Computed properties of Ni4Bi2Sb2AsP3 (P1)

Ni4Bi2Sb2AsP3 was built from PtSbAs (P213; itself a constructed crystal) by replacing 50% of the Sb by Bi in an ordered pattern, then replacing Pt by Ni, then replacing 75% of the As by P in an ordered pattern.

VASP relaxed the cell in r2SCAN, with PBE PAW potentials (P, Ni, As, Sb, Bi_d), a 450 eV cutoff, Gaussian smearing of 0.1 eV. That geometry also served for the hybrid HSE06 (VASP).

Computing times, on virtual CPUs of a shared Intel Xeon server
Method | k-points | One run
r2SCAN (VASP) | 5×5×5 | not given
r2SCAN (GPAW) | 5×5×5 | 10 min on 8 CPUs
MS-PBEl (VASP) | 5×5×5 | not given
HSE06 (VASP) | 6×6×6 | not given
PBEsol+DMFT (w2dynamics) | 6×6×6 | not given
One run is the wall time to compute the 12-atom cell from scratch, at fixed geometry with those k-points, plus any analysis of its bands, orbitals and charges, which differs between methods. HSE06 (VASP) takes its exact exchange from every second k-point along each axis. DMFT's k-points and times are for primitive cells, which can have fewer atoms, and one run covers its bands and all the iterations of its loop.

The properties listed below are for a state with no moment on Ni. The formation energy's elemental references include orthorhombic P. HSE06 tends to make a metal's bands too wide and its moments too large, so a GGA is often nearer to measurement. The density of states is a broadened average over interpolated bands, and can be 20% or more from the value at the Fermi level itself. The k-mesh alone can make changes of about 3% in the density of states, so its trend here is hardly resolved.

Property | Method and value
Formation energy (eV/atom) | r2SCAN gives −0.145
Volume per atom (Å³) | r2SCAN gives 17.69
Density of states within 0.4 eV of E_F (states/eV per atom) | r2SCAN gives 0.37, HSE06 gives 0.26

It has no band gap in r2SCAN. It has none in HSE06 either. Dynamical mean-field theory (PBEsol+DMFT in w2dynamics; U = 8.5 eV and J = 0.93 eV on Ni d; a static U of 2 eV on As p and 2 eV on P p and 2 eV on Sb p) describes the paramagnet at 600 K. Such results depend on U and J, and some true Mott insulators stay metals. The paramagnet is a Fermi liquid. It has a mass enhancement of 1.1 and no large unscreened d moment.

At 0 K, the machine-learned potential PET-OMat-S finds no imaginary vibration at the zone centre. Its r2SCAN energy of mixing from Ni2BiSbAs2 and Ni2BiSbP2 in the P21 structure is +8 meV/atom.

The crystal is triclinic, P1 (No. 1), with a = 5.960 Å, b = 5.964 Å, c = 5.974 Å, α = 90.4°, β = 90.3°, γ = 91.9°. Its sites are P (0.629, 0.631, 0.372), (0.875, 0.120, 0.624), (0.125, 0.381, 0.126); As (0.369, 0.865, 0.868); Bi (0.370, 0.369, 0.627), (0.636, 0.135, 0.133); Sb (0.120, 0.876, 0.372), (0.878, 0.625, 0.875); Ni (0.023, 0.026, 0.976), (0.968, 0.480, 0.475), (0.481, 0.526, 0.034), (0.526, 0.966, 0.518).